Relaxed structures: amorphous Zr50Al28Hf16Nb6 oxide

A learned potential made each cell by melting and quenching, and DFT then relaxed it at 0 K.

A cell of the glass, with its volume free (Al10Hf6Nb2O66Zr17), relaxed in r2SCAN+rVV10:
101
Lattice="10.7027 0 0 0 10.7027 0 0 0 10.7027" pbc="T T T"
O 3.788 5.405 0.073
O 8.471 6.746 0.16
Al 5.122 4.131 0.28
O 9.507 4.311 0.298
O 5.168 0.457 0.644
O 3.739 2.91 0.757
Nb 4.005 7.303 0.773
Al 0.519 7.821 0.885
O 7.603 2.817 0.975
O 2.23 7.651 1.115
Hf 7.761 4.999 1.265
O 10.235 9.228 1.259
Al 0.01 0.202 1.383
O 1.475 3.845 1.382
O 10.672 6.237 1.387
O 5.699 8.76 1.577
Zr 8.056 8.439 1.808
O 9.539 1.409 1.861
O 5.828 4.371 1.933
O 1.615 0.437 2.057
O 7.219 6.633 2.398
Zr 2.517 2.366 2.501
O 4.288 6.754 2.527
Al 8.274 2.39 2.563
Zr 5.389 10.605 2.626
Zr 0.069 4.684 2.668
O 8.823 4.067 2.932
O 7.457 10.04 2.969
O 4.365 1.67 3.096
O 9.402 7.893 3.252
O 3.658 9.707 3.267
Al 5.779 6.464 3.396
O 6.95 1.866 3.545
O 0.72 2.869 3.545
Al 1.885 10.194 3.591
Hf 5.416 3.409 3.695
O 3.342 3.89 3.723
O 0.098 10.469 4.284
O 0.711 5.511 4.358
O 5.795 7.906 4.444
O 1.739 8.586 4.398
O 2.307 0.998 4.493
O 5.743 5.163 4.538
Zr 10.35 8.488 4.814
Hf 7.531 0.188 4.915
O 5.508 10.663 4.905
Zr 3.843 8.553 4.996
Zr 0.423 1.72 5.157
O 9.04 1.484 5.267
Zr 2.437 4.847 5.292
O 8.314 9.096 5.472
O 5.358 2.696 5.592
O 8.199 6.242 5.582
O 3.323 6.665 5.619
Zr 3.971 1.186 5.77
O 2.125 2.913 6.11
Hf 6.979 7.663 6.091
O 10.176 3.468 6.265
O 3.39 10.025 6.393
O 10.576 7.336 6.519
Hf 9.661 5.434 6.558
O 4.98 8.121 6.869
O 7.38 0.488 6.979
O 1.128 5.248 7.014
O 3.823 4.682 7.054
O 0.51 1.243 7.232
O 7.55 3.64 7.209
Al 4.326 6.402 7.182
Zr 8.758 2.16 7.282
Zr 5.508 3.615 7.436
O 6.049 5.904 7.582
O 4.398 1.758 7.653
Zr 1.159 3.399 7.935
O 7.461 8.29 8
O 1.583 8.964 8.022
Zr 1.16 6.994 8.208
Zr 3.728 9.154 8.35
O 3.205 7.07 8.418
O 9.518 9.967 8.389
O 9.272 5.8 8.496
Nb 7.704 10.156 8.678
Zr 0.743 10.65 8.701
O 10.051 2.947 8.775
O 5.524 10.229 8.92
O 2.738 0.229 9.092
O 8.03 1.378 9.212
Hf 7.176 6.602 9.224
O 2.443 2.896 9.365
O 5.302 3.178 9.453
O 1.099 5.114 9.584
Zr 4.166 1.509 9.765
O 0.179 7.507 9.878
O 5.673 7.553 10.084
Al 10.122 5.819 10.231
O 6.584 5.036 10.329
O 0.084 0.823 10.429
O 3.811 9.005 10.449
Zr 9.224 2.308 10.546
O 7.522 9.581 10.541
Al 2.371 4.231 10.601
Al 5.621 9.476 10.608

A cell of the glass, with its volume free (Al10Hf5Nb2O66Zr18), relaxed in r2SCAN+rVV10:
101
Lattice="10.453 0 0 0 10.453 0 0 0 10.453" pbc="T T T"
O 5.523 1.262 0.385
O 3.372 9.872 0.351
O 9.96 2.874 0.531
O 8.104 6.037 0.512
O 2.899 5.687 0.587
O 3.537 3.038 0.707
O 9.745 0.265 0.801
Zr 8.324 1.756 0.77
O 8.064 8.662 0.835
O 7.221 3.451 0.858
O 4.896 7.433 0.887
O 1.634 1.583 0.958
O 0.391 5.65 0.951
O 5.357 5.067 1.132
Al 2.535 8.484 1.097
Zr 6.111 8.973 1.222
Zr 1.689 4.057 1.342
Zr 3.655 1.125 1.505
Al 7.094 5.073 1.56
Zr 9.52 7.266 1.606
O 0.867 8.876 1.654
Al 0.745 0.288 1.812
Al 4.02 6.13 2.121
O 7.536 0.71 2.47
O 3.209 7.821 2.601
O 4.996 10.136 2.593
O 2.983 4.76 2.897
O 2.381 10.348 2.868
O 7.776 5.489 3.133
O 4.241 2.082 3.211
O 0.902 3.475 3.222
O 9.205 8.677 3.181
O 0.431 6.775 3.337
O 6.419 8.047 3.275
O 10.365 0.563 3.424
Al 8.679 10.309 3.58
O 5.01 5.806 3.706
Al 3.7 9.338 3.715
O 6.413 3.11 3.762
Zr 0.871 8.729 3.8
Hf 5.959 1.082 4.035
Zr 4.306 3.836 4.272
Al 7.719 4.139 4.328
Zr 0.634 5.18 4.51
O 9.356 3.641 4.739
Nb 6.328 6.879 4.679
Zr 0.761 2.118 4.824
O 2.579 8.456 4.907
O 7.685 0.368 4.992
O 4.54 10.301 5.018
O 2.772 2.888 5.368
O 1.865 0.533 5.488
O 10.336 8.835 5.536
O 6.857 5.063 5.604
O 2.185 5.758 5.674
O 9.651 5.895 5.777
O 5.26 2.179 5.904
O 5.005 7.472 5.946
O 7.519 7.724 6.035
O 9.995 1.174 6.127
O 7.637 2.86 6.427
O 0.707 3.771 6.356
O 4.441 4.522 6.352
Zr 3.631 0.972 6.541
Zr 2.898 7.48 6.653
Zr 9.436 7.519 6.91
Zr 8.158 0.97 7.047
Zr 9.214 4.106 7.011
Zr 0.72 10.084 6.99
Nb 6.007 3.767 7.194
Zr 2.526 4.081 7.273
O 2.667 9.555 7.362
O 6.513 10.277 7.425
O 0.918 7.75 7.6
O 9.191 9.683 7.611
Zr 6.257 8.258 7.707
O 2.26 2.107 7.888
O 7.469 4.641 8.199
O 2.703 5.954 8.196
O 9.54 2.492 8.255
O 4.259 7.999 8.283
O 9.681 5.753 8.413
O 4.254 0.46 8.487
O 6.076 2.344 8.529
O 8.169 7.793 8.582
O 4.659 4.393 8.804
O 0.592 0.101 9.025
O 6.164 6.568 8.972
Al 5.952 0.562 9.104
Al 3.383 9.425 9.051
Al 7.919 6.095 9.204
Hf 0.691 2.146 9.427
O 1.414 4.091 9.368
O 7.866 0.71 9.501
Hf 1.022 6.286 9.51
Hf 4.275 6.36 9.624
O 5.98 9.298 9.689
Hf 9.215 9.469 9.697
O 2.441 7.853 9.898
O 10.205 7.774 10.166
Zr 5.337 3.297 10.389

A cell of the glass, with its volume free (Al10Hf6Nb2O66Zr17), relaxed in r2SCAN+rVV10:
101
Lattice="10.5498 0 0 0 10.5498 0 0 0 10.5498" pbc="T T T"
O 7.849 1.167 0.063
O 7.671 9.122 0.37
O 2.651 2.82 0.488
Zr 8.999 7.478 0.775
O 3.894 8.759 0.907
O 5.134 6.146 1.227
O 5.144 0.336 1.275
O 0.321 1.798 1.275
O 5.404 3.307 1.316
Zr 6.928 4.991 1.272
O 8.614 3.605 1.422
Hf 0.512 10.28 1.462
Nb 6.959 0.083 1.552
O 2.553 0.381 1.592
O 1.146 5.126 1.557
O 9.199 0.099 2.221
O 8.27 6.233 2.285
O 10.507 7.535 2.37
Zr 2.089 2.537 2.522
Zr 9.225 2.086 2.72
O 7.051 1.636 2.826
Zr 3.562 9.548 2.763
O 6.734 9.363 2.858
O 3.493 3.958 2.959
O 2.945 7.466 2.965
Zr 10.191 5.491 3.07
Hf 4.233 5.977 3.225
O 1.496 9.525 3.243
Zr 5.267 2.737 3.268
O 0.42 3.535 3.428
O 6.159 4.586 3.429
O 3.571 1.414 3.639
O 0.639 1.257 3.749
Al 1.206 7.841 3.842
O 5.732 7.06 4.039
O 8.881 4.808 4.361
O 0.884 6.19 4.492
O 4.495 9.611 4.545
O 8.955 2.268 4.677
Hf 7.279 5.785 4.821
Hf 6.402 8.902 4.772
Al 0.741 10.381 4.793
O 8.024 7.653 4.864
O 10.499 8.839 5.049
Al 0.231 2.664 5.078
O 3.786 5.536 5.131
O 4.818 2.763 5.43
O 2.424 8 5.379
Al 3.387 1.471 5.466
O 7.858 10.081 5.735
O 1.975 2.539 5.784
O 2.157 0.035 5.863
Al 8.524 1.143 5.953
O 10.319 0.937 6.139
Zr 2.127 6.167 6.245
O 0.135 4.005 6.327
Al 4.592 4.312 6.311
O 6.153 5.136 6.355
Zr 9.12 8.196 6.454
O 5.576 8.495 6.644
Zr 3.569 9.075 6.634
O 4.36 0.59 6.735
O 8.412 6.114 6.828
O 7.596 2.024 7.12
O 0.172 6.994 7.144
O 3.084 4.514 7.152
Al 1.639 3.581 7.286
Al 9.92 5.239 7.406
Zr 5.785 1.553 7.723
Zr 0.968 0.566 7.799
O 2.823 7.327 7.786
O 10.224 9.485 7.965
O 5.27 3.622 8.087
O 1.031 5.072 8.282
Zr 6.948 5.235 8.292
O 8 8.406 8.256
Al 6.194 8.617 8.311
O 2.334 9.675 8.296
O 8.812 4.308 8.45
O 1.752 2.322 8.485
O 6.683 10.439 8.534
O 5.764 6.815 8.824
Zr 1.011 8 8.781
O 9.822 1.332 9.014
O 4.609 9.006 9.114
Hf 8.587 10.148 9.316
O 4.538 1.5 9.466
Zr 8.796 2.959 9.943
O 6.757 3.881 9.953
O 3.344 5.125 9.974
O 10.382 6.578 9.995
O 1.461 0.385 10.064
Hf 4.499 3.412 10.106
Al 1.167 2.174 10.215
O 0.169 3.667 10.162
Zr 4.202 7.134 10.176
Zr 3.56 10.435 10.238
Nb 1.356 5.31 10.307
O 2.137 7.258 10.303
O 7.764 6.166 10.362
O 10.205 9.148 10.538

A cell of the glass, with its volume free (Al10Hf5Nb2O66Zr18), relaxed in r2SCAN+rVV10:
101
Lattice="10.6204 0 0 0 10.6204 0 0 0 10.6204" pbc="T T T"
Zr 2.552 9.194 0.014
O 5.262 1.853 0.193
Zr 0.291 7.222 0.346
O 6.647 9.317 0.274
Nb 8.101 4.09 0.504
Hf 3.294 1.499 0.61
Nb 4.21 6.05 0.687
Zr 6.939 0.684 0.805
Zr 0.113 0.789 0.812
O 5.233 4.38 0.9
O 1.41 2.448 1.079
Zr 7.749 7.465 1.097
O 0.386 9.413 1.08
O 2.256 7.58 1.255
O 0.73 5.334 1.429
O 5.742 6.95 1.447
O 7.292 2.79 1.642
O 3.259 10.35 1.701
O 8.371 5.25 1.986
O 9.714 7.373 2.039
O 3.706 2.577 2.307
O 3.389 5.549 2.295
O 8.12 0.032 2.35
O 5.686 0.801 2.717
O 0.07 0.62 2.834
Zr 5.473 3.473 2.845
Zr 10.175 5.083 3.079
O 7.375 8 3.09
Zr 10.095 9.183 3.125
Al 5.812 7.152 3.304
O 4.339 8.254 3.286
Zr 2.418 7.135 3.432
O 0.431 3.263 3.467
Zr 4.15 10.281 3.53
O 5.856 5.345 3.639
O 1.307 8.795 3.643
Zr 2.433 2.952 3.912
Hf 7.303 0.776 4.067
Al 10.394 1.721 4.146
O 0.811 6.098 4.224
O 2.678 1.009 4.333
O 8.79 2.246 4.295
O 6.457 2.683 4.497
O 4.126 3.753 4.552
O 9.512 7.784 4.667
O 8.895 10.169 4.789
O 9.187 4.926 4.929
O 6.107 9.923 4.938
O 3.473 6.597 5.106
O 5.999 7.278 5.152
Hf 7.726 8.413 5.349
O 3.216 9.542 5.35
O 0.321 0.906 5.613
Zr 4.939 5.261 5.618
Al 9.84 6.407 5.673
Al 1.893 0.019 5.831
O 1.806 3.247 5.793
Hf 7.961 3.488 5.751
Zr 4.45 8.271 6.179
Al 9.861 10.34 6.494
O 0.762 9.298 6.62
O 7.966 1.752 6.737
O 8.25 6.741 6.659
O 6.506 4.541 6.75
O 0.297 6.386 7.09
O 8.501 9.265 7.062
O 2.681 0.775 7.267
O 5.191 6.677 7.341
O 3.691 4.624 7.444
Zr 2.605 2.898 7.499
O 2.907 7.51 7.523
O 9.027 4.034 7.615
Al 1.218 7.904 7.607
O 5.039 9.535 7.682
O 4.702 2.118 7.929
Al 4.237 0.429 8.073
Al 10.448 4.958 8.08
O 9.77 0.379 8.213
Zr 7.032 6.131 8.181
Al 3.77 6.192 8.434
O 0.942 3.635 8.466
Zr 8.582 1.998 8.572
O 6.86 8.065 8.795
O 7.041 0.541 9.082
Hf 8.334 9.59 9.052
Zr 5.14 3.407 9.444
O 5.198 5.493 9.416
O 1.164 8.266 9.356
O 7.189 3.317 9.518
Al 5.427 8.996 9.458
O 10.545 5.664 9.674
O 3.084 3.022 9.809
O 4.129 10.403 9.768
O 2.737 5.632 9.964
O 4.178 7.817 10.019
O 1.736 0.449 10.235
O 7.721 5.828 10.221
O 9.108 8.18 10.303
O 8.9 0.707 10.548
Zr 1.293 4.106 10.489
O 9.697 3.256 10.617

A cell of the glass, with its volume free (Al9Hf6Nb3O67Zr17), relaxed in r2SCAN+rVV10:
102
Lattice="10.6344 0 0 0 10.6344 0 0 0 10.6344" pbc="T T T"
O 1.403 9.064 0.028
Al 6.435 1.967 0.185
O 0.813 2.079 0.366
O 9.206 8.351 0.502
O 0.261 5.953 0.566
O 9.713 0.328 0.801
O 4.299 4.896 0.93
Zr 6.087 6.017 0.91
Nb 5.139 9.351 0.939
Zr 1.69 0.303 1.041
Al 3.067 6.158 1.262
Zr 0.273 7.93 1.306
Zr 0.346 3.968 1.393
O 4.509 7.391 1.354
O 3.486 9.992 1.553
O 6.859 9.953 1.744
O 6.829 2.009 1.885
O 2.623 1.841 2.115
O 9.558 2.7 2.066
O 2.121 4.747 2.245
Zr 8.509 0.783 2.286
O 7.029 4.83 2.426
O 2.043 7.166 2.394
O 7.119 7.31 2.42
O 1.139 9.553 2.644
O 9.967 5.064 2.921
O 5.026 9.153 3.119
O 10.008 7.641 3.176
Nb 3.025 3.096 3.371
Zr 6.293 3.213 3.522
O 4.495 4.254 3.54
Zr 3.034 8.69 3.542
Nb 6.848 8.852 3.514
O 10.282 0.823 3.569
O 8.509 9.815 3.631
O 4.767 1.727 3.656
Zr 8.328 6.049 3.663
Al 10.013 2.533 3.865
O 1.018 3.289 3.859
Zr 0.874 6.09 3.875
O 8.137 2.266 4.122
Hf 10.489 9.589 4.304
O 3.796 7.252 4.652
O 3.146 10.322 4.811
Al 4.79 0.45 4.876
O 7.339 7.675 4.977
O 1.212 8.019 4.984
O 7.523 4.843 5.076
O 6.243 10.082 5.12
O 2.977 2.701 5.288
O 9.894 6.11 5.293
O 1.893 5.279 5.407
O 6.12 2.673 5.66
O 9.983 2.838 5.663
O 0.705 0.098 5.957
O 9.418 8.943 6.036
Hf 8.05 2.585 6.161
Zr 1.197 3.475 6.212
Al 2.45 0.408 6.375
O 5.226 5.113 6.433
Zr 3.511 6.251 6.361
O 4.358 0.95 6.569
Al 6.908 5.569 6.613
Hf 4.425 3.065 6.706
Zr 10.566 7.32 6.746
Hf 7.307 9.167 6.652
O 8.249 0.706 6.763
O 2.08 1.964 7.448
Hf 10.036 10.497 7.545
O 7.67 4.175 7.581
O 3.185 4.469 7.588
O 6.97 7.164 7.561
O 1.653 6.699 7.692
O 4.006 7.567 7.725
O 2.83 9.964 7.73
O 0.307 4.191 7.764
O 5.814 9.515 7.939
O 0.48 8.905 8.114
O 8.499 9.345 8.371
O 9.737 6.516 8.497
O 4.743 2.518 8.621
Zr 4.412 0.303 8.667
O 10.556 1.329 8.817
Al 5.421 7.805 8.774
Zr 2.34 8.363 8.902
Al 1.613 2.096 9.235
Zr 0.869 5.393 9.231
O 5.309 6.015 9.406
Hf 8.005 4.109 9.549
Zr 4.155 4.391 9.585
Zr 8.366 7.713 9.565
O 2.103 3.787 9.844
O 4.181 9.016 9.801
O 2.717 0.844 9.901
O 8.024 2.038 9.995
O 2.566 6.43 10.136
O 9.891 3.789 10.179
O 6.439 8.09 10.323
Al 9.766 1.784 10.375
O 6.167 3.698 10.39
O 5.495 0.507 10.487
O 7.858 5.84 10.458

A cell of the glass, with its volume free (Al10Hf5Nb2O66Zr18), relaxed in r2SCAN+rVV10:
101
Lattice="10.7829 0 0 0 10.7829 0 0 0 10.7829" pbc="T T T"
Zr 6.938 0.669 0.198
O 9.225 4.575 0.182
O 7.666 2.68 0.542
O 10.126 7.08 0.465
O 2.173 8.236 0.478
O 6.778 5.766 0.697
Al 10.334 0.562 0.784
O 1.155 4.835 0.756
O 8.673 0.13 1.288
O 5.17 1.595 1.256
Zr 6.348 7.892 1.31
Al 4.881 3.336 1.382
O 4.35 7.486 1.375
Nb 7.813 4.374 1.53
O 5.97 9.954 1.533
Zr 1.847 3.143 1.821
O 0.056 9.795 1.844
Zr 10.735 5.962 2.05
O 0.321 1.531 2.206
Al 2.923 8.034 2.205
O 3.573 4.179 2.252
O 8.142 8.12 2.344
Al 9.093 9.581 2.416
O 6.084 4 2.528
O 8.755 5.641 2.584
O 1.596 6.952 2.649
O 3.115 9.755 2.595
Zr 4.764 0.273 2.844
O 2.886 1.461 2.901
O 6.1 6.804 3.041
O 8.41 3.1 3.077
O 0.416 4.034 3.076
Zr 1.419 10.737 3.191
Zr 4.558 5.508 3.678
Al 7.764 6.739 3.691
O 3.624 7.541 3.897
O 6.147 1.325 4.032
Zr 10.131 2.539 3.955
O 8.82 10.149 4.029
O 10.342 7.014 4.086
O 5.535 9.726 4.435
Hf 6.893 3.231 4.563
O 7.411 5.223 4.713
Hf 1.725 7.038 4.738
O 1.223 9.319 4.725
O 0.448 0.988 4.773
O 2.73 5.255 4.846
O 4.958 3.781 4.872
Zr 7.291 10.664 5.117
O 7.71 7.685 5.219
O 8.376 1.772 5.337
O 5.085 6.214 5.576
O 10.216 3.63 5.717
Zr 4.663 8.29 5.715
Zr 9.647 7.7 5.876
Al 0.518 10.447 5.963
O 0.594 6.846 6.42
O 2.875 7.718 6.394
Zr 3.867 4.482 6.538
O 7.34 3.642 6.636
O 9.904 9.598 6.626
Zr 6.952 5.968 6.693
Nb 9.088 2.922 6.954
O 8.984 6.23 7.103
O 4.307 9.875 7.085
O 7.299 10.32 7.161
O 1.576 0.105 7.261
O 6.019 7.828 7.27
O 9.974 1.264 7.566
O 3.919 2.808 7.686
O 2.569 5.432 7.732
Al 1.763 7.015 7.692
O 5.345 5.088 7.796
Al 2.842 9.94 8.182
O 1.241 3.238 8.515
O 1.658 8.576 8.549
Zr 8.899 10.244 8.481
O 9.262 3.825 8.62
Zr 5.77 9.344 8.603
Hf 0.877 1.379 8.821
O 7.401 5.908 8.898
O 9.509 8.208 8.949
Zr 9.327 6.128 9.249
O 0.693 6.324 9.154
O 2.687 0.631 9.354
O 5.577 0.65 9.415
Zr 4.16 2.037 9.439
O 3.924 9.17 9.433
O 8.321 1.264 9.464
Zr 1.976 4.722 9.643
Hf 5.596 5.582 9.711
O 7.424 9.67 9.857
O 3.587 6.066 9.982
O 10.7 10.422 9.97
Al 9.043 2.853 10.128
O 5.678 7.657 10.082
Hf 0.475 8.417 10.203
O 5.183 3.722 10.447
Al 3.751 7.779 10.478
O 10.585 2.061 10.571
O 2.741 2.93 10.778
